Relaxed surfaces of GeSSe2 (Cc)

Miller indices refer to the conventional cell with roughly a = 8.2 Å, b = 10.9 Å, c = 5.8 Å, beta = 122.1°. A slab's termination, or an adsorbate's site, needn't be the most stable one. Unless it was free, the lattice is the bulk crystal's, which may come from another functional.

A (100) slab (12 Ge, 12 S and 24 Se atoms), relaxed in r2SCAN with the first 32 atoms held:
48
Lattice="10.8028 0 0 0 11.4022 0 0 0 24.5374" pbc="T T F"
Ge 4.355 1.101 9.577
Ge 6.448 3.952 9.577
Ge 4.355 6.802 9.577
Ge 6.448 9.653 9.577
S 6.33 1.861 10.356
S 4.473 4.711 10.356
S 6.33 7.562 10.356
S 4.473 10.412 10.356
Se 2.405 2.114 10.496
Se 8.397 4.964 10.496
Se 2.405 7.815 10.496
Se 8.397 10.665 10.496
Se 1.077 0.187 10.717
Se 9.726 3.037 10.717
Se 1.077 5.888 10.717
Se 9.726 8.738 10.717
Ge 9.757 2.827 13.123
Ge 1.046 5.677 13.123
Ge 9.757 8.528 13.123
Ge 1.046 11.378 13.123
S 9.874 0.736 13.902
S 0.929 3.586 13.902
S 9.874 6.437 13.902
S 0.929 9.287 13.902
Se 2.996 0.989 14.042
Se 7.807 3.839 14.042
Se 2.996 6.69 14.042
Se 7.807 9.541 14.042
Se 6.478 1.912 14.262
Se 4.325 4.763 14.262
Se 6.478 7.614 14.262
Se 4.325 10.464 14.262
Se 7.383 11.385 6.319
Se 4.236 9.005 6.761
Se 6.711 9.427 7.077
Se 6.266 3.407 7.232
Se 4.373 6.744 7.181
Se 4.261 2.227 7.4
Ge 7.185 1.884 16.575
Ge 6.112 7.553 16.664
Ge 4.491 10.475 16.653
Ge 4.007 4.672 16.759
S 4.128 8.418 17.365
S 6.152 5.535 17.498
S 5.01 2.449 17.649
S 6.544 10.957 17.594
Se 3.375 0.895 17.711
Se 7.723 9.058 17.661
